Relaxed structures from a DFT study of phenol adsorbed on Si(100)-(2×1), with one Cl on each dimer atom

They can include metastable forms and reference structures, such as a clean host or a free molecule. Learned potentials proposed many of the starting structures, and made any amorphous part.

A slab (C6Cl8H22OSi56), relaxed in r2SCAN+rVV10 with the first 32 atoms held:
93
Lattice="10.8715 0 0 0 10.8715 0 0 0 32" pbc="T T F"
H 0.805 0.805 5.004
H 6.24 0.804 5
H 1.913 1.913 5.004
H 7.35 1.914 5
H 3.523 3.523 5.004
H 8.958 3.522 5
H 4.63 4.63 5.004
H 10.068 4.632 5
H 0.804 6.24 5
H 6.241 6.241 5.004
H 7.348 7.348 5.004
H 1.914 7.35 5
H 3.522 8.958 5
H 8.959 8.959 5.004
H 4.632 10.068 5
H 10.066 10.066 5.004
Si 0 0 5.927
Si 5.436 0 5.927
Si 2.718 2.718 5.927
Si 8.154 2.718 5.927
Si 0 5.436 5.927
Si 5.436 5.436 5.927
Si 2.718 8.154 5.927
Si 8.154 8.154 5.927
Si 4.077 1.359 7.286
Si 9.513 1.359 7.286
Si 1.359 4.077 7.286
Si 6.795 4.077 7.286
Si 4.077 6.795 7.286
Si 9.513 6.795 7.286
Si 1.359 9.513 7.286
Si 6.795 9.513 7.286
Si 8.132 0.022 8.643
Si 5.458 2.696 8.644
Si 10.85 2.741 8.642
Si 8.175 5.414 8.643
Si 2.697 5.457 8.643
Si 0.022 8.132 8.643
Si 5.414 8.176 8.642
Si 2.74 10.85 8.643
Si 1.359 1.361 9.921
Si 4.077 4.076 9.924
Si 6.794 6.796 9.921
Si 9.512 9.514 9.922
Si 6.795 1.359 10.079
Si 9.512 4.076 10.076
Si 1.36 6.794 10.077
Si 4.078 9.513 10.076
Si 0 0.003 11.241
Si 2.718 2.717 11.247
Si 5.438 5.436 11.245
Si 8.152 8.155 11.243
Si 8.154 2.718 11.476
Si 10.87 5.435 11.472
Si 2.72 8.155 11.471
Si 5.436 10.87 11.477
Si 9.577 1.292 12.726
Si 4.01 1.422 12.729
Si 1.42 4.009 12.725
Si 6.731 4.144 12.727
Si 4.145 6.731 12.724
Si 9.446 6.861 12.718
Si 6.861 9.446 12.729
Si 1.294 9.579 12.716
Si 2.212 0.498 13.94
Si 0.503 2.21 13.94
Si 4.934 3.221 13.938
Si 3.221 4.93 13.927
Si 7.657 5.938 13.941
Si 5.943 7.646 13.942
Si 10.374 8.653 13.929
Si 8.663 10.362 13.938
Cl 5.426 2.731 15.877
Cl 10.87 2.712 15.873
Cl 8.182 5.44 15.866
Cl 2.724 5.455 15.864
Cl 5.444 8.141 15.879
Cl 0.013 8.159 15.85
Cl 8.18 10.847 15.88
Cl 2.696 10.865 15.878
H 0.93 4.67 18.118
O 0.043 4.973 18.34
H 2.235 6.478 18.633
C 0.093 6.286 18.7
C 1.292 6.985 18.814
H 8.833 6.363 18.87
C 9.754 6.926 18.955
C 1.274 8.331 19.161
H 2.211 8.87 19.244
C 9.751 8.268 19.305
C 0.071 8.981 19.404
H 8.807 8.763 19.501
H 0.061 10.029 19.673

A slab (C6Cl8H22OSi56), relaxed in r2SCAN+rVV10 with the first 32 atoms held:
93
Lattice="10.8715 0 0 0 10.8715 0 0 0 32" pbc="T T F"
H 0.805 0.805 5.004
H 6.24 0.804 5
H 1.913 1.913 5.004
H 7.35 1.914 5
H 3.523 3.523 5.004
H 8.958 3.522 5
H 4.63 4.63 5.004
H 10.068 4.632 5
H 0.804 6.24 5
H 6.241 6.241 5.004
H 7.348 7.348 5.004
H 1.914 7.35 5
H 3.522 8.958 5
H 8.959 8.959 5.004
H 4.632 10.068 5
H 10.066 10.066 5.004
Si 0 0 5.927
Si 5.436 0 5.927
Si 2.718 2.718 5.927
Si 8.154 2.718 5.927
Si 0 5.436 5.927
Si 5.436 5.436 5.927
Si 2.718 8.154 5.927
Si 8.154 8.154 5.927
Si 4.077 1.359 7.286
Si 9.513 1.359 7.286
Si 1.359 4.077 7.286
Si 6.795 4.077 7.286
Si 4.077 6.795 7.286
Si 9.513 6.795 7.286
Si 1.359 9.513 7.286
Si 6.795 9.513 7.286
Si 8.131 0.022 8.644
Si 5.457 2.697 8.641
Si 10.85 2.74 8.643
Si 8.174 5.416 8.643
Si 2.696 5.458 8.644
Si 0.022 8.132 8.641
Si 5.414 8.176 8.644
Si 2.741 10.849 8.642
Si 1.36 1.358 9.921
Si 4.08 4.078 9.921
Si 6.794 6.795 9.925
Si 9.512 9.509 9.92
Si 6.79 1.359 10.076
Si 9.511 4.079 10.075
Si 1.359 6.799 10.077
Si 4.077 9.513 10.079
Si 2.721 2.717 11.24
Si 5.435 5.436 11.248
Si 8.153 8.154 11.248
Si 0.001 10.866 11.238
Si 5.434 0 11.478
Si 8.148 2.72 11.469
Si 10.87 5.441 11.469
Si 2.718 8.156 11.479
Si 9.573 1.29 12.705
Si 4.008 1.426 12.731
Si 1.427 4.017 12.709
Si 6.729 4.143 12.73
Si 4.141 6.729 12.73
Si 9.446 6.86 12.729
Si 6.86 9.448 12.73
Si 1.293 9.582 12.731
Si 2.196 0.523 13.937
Si 0.483 2.232 13.912
Si 4.929 3.224 13.942
Si 3.215 4.931 13.941
Si 7.652 5.938 13.947
Si 5.939 7.649 13.941
Si 10.366 8.66 13.941
Si 8.659 10.374 13.938
Cl 10.806 2.763 15.811
Cl 2.671 0.043 15.892
Cl 8.179 0.014 15.875
Cl 5.427 2.732 15.879
Cl 2.707 5.405 15.876
Cl 8.153 5.439 15.881
Cl 5.437 8.153 15.875
Cl 10.86 8.163 15.879
H 2.903 2.08 18.448
O 2.615 2.992 18.557
H 1.25 5.145 18.723
C 1.276 3.009 18.809
H 1.026 0.878 18.945
C 0.652 4.253 18.861
C 0.534 1.845 18.989
C 10.154 4.322 19.067
H 9.671 5.292 19.097
C 10.034 1.928 19.195
C 9.399 3.164 19.228
H 9.461 1.018 19.324
H 8.33 3.225 19.385

A slab (C6Cl8H22OSi56), relaxed in r2SCAN+rVV10 with the first 32 atoms held:
93
Lattice="10.8715 0 0 0 10.8715 0 0 0 32" pbc="T T F"
H 0.805 0.805 5.004
H 6.24 0.804 5
H 1.913 1.913 5.004
H 7.35 1.914 5
H 3.523 3.523 5.004
H 8.958 3.522 5
H 4.63 4.63 5.004
H 10.068 4.632 5
H 0.804 6.24 5
H 6.241 6.241 5.004
H 7.348 7.348 5.004
H 1.914 7.35 5
H 3.522 8.958 5
H 8.959 8.959 5.004
H 4.632 10.068 5
H 10.066 10.066 5.004
Si 0 0 5.927
Si 5.436 0 5.927
Si 2.718 2.718 5.927
Si 8.154 2.718 5.927
Si 0 5.436 5.927
Si 5.436 5.436 5.927
Si 2.718 8.154 5.927
Si 8.154 8.154 5.927
Si 4.077 1.359 7.286
Si 9.513 1.359 7.286
Si 1.359 4.077 7.286
Si 6.795 4.077 7.286
Si 4.077 6.795 7.286
Si 9.513 6.795 7.286
Si 1.359 9.513 7.286
Si 6.795 9.513 7.286
Si 8.132 0.022 8.643
Si 5.458 2.696 8.643
Si 10.85 2.74 8.643
Si 8.176 5.414 8.642
Si 2.696 5.457 8.643
Si 0.021 8.132 8.643
Si 5.414 8.176 8.642
Si 2.739 10.851 8.642
Si 1.359 1.359 9.922
Si 4.076 4.074 9.923
Si 6.794 6.794 9.92
Si 9.512 9.513 9.923
Si 6.795 1.36 10.079
Si 9.512 4.076 10.077
Si 1.358 6.794 10.077
Si 4.077 9.514 10.076
Si -0.001 0.002 11.245
Si 2.717 2.716 11.246
Si 5.437 5.434 11.242
Si 8.152 8.153 11.243
Si 5.434 0.002 11.475
Si 8.154 2.718 11.477
Si -0.001 5.433 11.473
Si 2.717 8.155 11.471
Si 9.58 1.295 12.73
Si 4.009 1.424 12.731
Si 1.424 4.011 12.725
Si 6.727 4.142 12.728
Si 4.14 6.728 12.716
Si 9.445 6.859 12.722
Si 6.859 9.449 12.723
Si 1.294 9.58 12.723
Si 2.216 0.498 13.949
Si 0.507 2.214 13.944
Si 4.925 3.227 13.94
Si 3.216 4.939 13.938
Si 7.648 5.942 13.937
Si 5.935 7.65 13.928
Si 10.369 8.654 13.931
Si 8.659 10.365 13.936
Cl 0.011 2.718 15.879
Cl 5.418 2.735 15.88
Cl 2.719 5.443 15.865
Cl 8.14 5.456 15.88
Cl 0.009 8.145 15.86
Cl 5.404 8.144 15.858
Cl 2.716 10.853 15.876
Cl 8.162 10.854 15.878
H 1.401 9.039 18.544
O 3.942 9.311 18.598
C 1.923 8.109 18.738
H 4.894 9.178 18.666
C 3.314 8.115 18.791
H 0.154 6.917 18.887
C 1.237 6.919 18.931
C 4.012 6.935 19.035
H 5.097 6.944 19.068
C 1.924 5.734 19.18
C 3.313 5.75 19.23
H 1.383 4.808 19.325
H 3.861 4.834 19.413

A slab (C6Cl8H22OSi56), relaxed in r2SCAN+rVV10 with the first 32 atoms held:
93
Lattice="10.8715 0 0 0 10.8715 0 0 0 32" pbc="T T F"
H 0.805 0.805 5.004
H 6.24 0.804 5
H 1.913 1.913 5.004
H 7.35 1.914 5
H 3.523 3.523 5.004
H 8.958 3.522 5
H 4.63 4.63 5.004
H 10.068 4.632 5
H 0.804 6.24 5
H 6.241 6.241 5.004
H 7.348 7.348 5.004
H 1.914 7.35 5
H 3.522 8.958 5
H 8.959 8.959 5.004
H 4.632 10.068 5
H 10.066 10.066 5.004
Si 0 0 5.927
Si 5.436 0 5.927
Si 2.718 2.718 5.927
Si 8.154 2.718 5.927
Si 0 5.436 5.927
Si 5.436 5.436 5.927
Si 2.718 8.154 5.927
Si 8.154 8.154 5.927
Si 4.077 1.359 7.286
Si 9.513 1.359 7.286
Si 1.359 4.077 7.286
Si 6.795 4.077 7.286
Si 4.077 6.795 7.286
Si 9.513 6.795 7.286
Si 1.359 9.513 7.286
Si 6.795 9.513 7.286
Si 8.131 0.023 8.643
Si 5.458 2.697 8.644
Si 10.85 2.74 8.642
Si 8.175 5.414 8.643
Si 2.697 5.457 8.643
Si 0.022 8.133 8.643
Si 5.413 8.176 8.642
Si 2.739 10.851 8.643
Si 1.358 1.361 9.921
Si 4.077 4.077 9.925
Si 6.792 6.795 9.92
Si 9.511 9.514 9.922
Si 6.795 1.36 10.079
Si 9.512 4.076 10.076
Si 1.359 6.794 10.076
Si 4.078 9.514 10.076
Si 10.87 0.003 11.242
Si 2.718 2.717 11.247
Si 5.437 5.436 11.247
Si 8.15 8.154 11.241
Si 5.435 0.001 11.475
Si 8.154 2.719 11.477
Si 10.87 5.434 11.472
Si 2.718 8.156 11.471
Si 9.579 1.294 12.729
Si 4.01 1.423 12.729
Si 1.422 4.01 12.727
Si 6.731 4.144 12.73
Si 4.144 6.735 12.724
Si 9.444 6.861 12.716
Si 6.861 9.449 12.725
Si 1.292 9.58 12.717
Si 2.216 0.494 13.942
Si 0.508 2.21 13.943
Si 4.932 3.222 13.94
Si 3.223 4.935 13.929
Si 7.654 5.943 13.941
Si 5.942 7.653 13.939
Si 10.37 8.652 13.927
Si 8.662 10.364 13.938
Cl 10.864 8.14 15.848
Cl 0.014 2.707 15.882
Cl 5.419 2.73 15.88
Cl 2.705 5.44 15.867
Cl 8.156 5.459 15.879
Cl 5.438 8.165 15.871
Cl 2.71 10.833 15.866
Cl 8.178 10.847 15.88
H 3.438 7.447 18.069
O 3.102 8.319 18.3
H 1.709 6.059 18.624
C 1.798 8.208 18.682
C 1.159 6.977 18.809
H 1.619 10.334 18.84
C 1.103 9.387 18.939
C 10.689 6.931 19.169
H 10.196 5.97 19.257
C 10.637 9.327 19.3
C 9.983 8.103 19.411
H 10.097 10.247 19.49
H 8.937 8.065 19.686
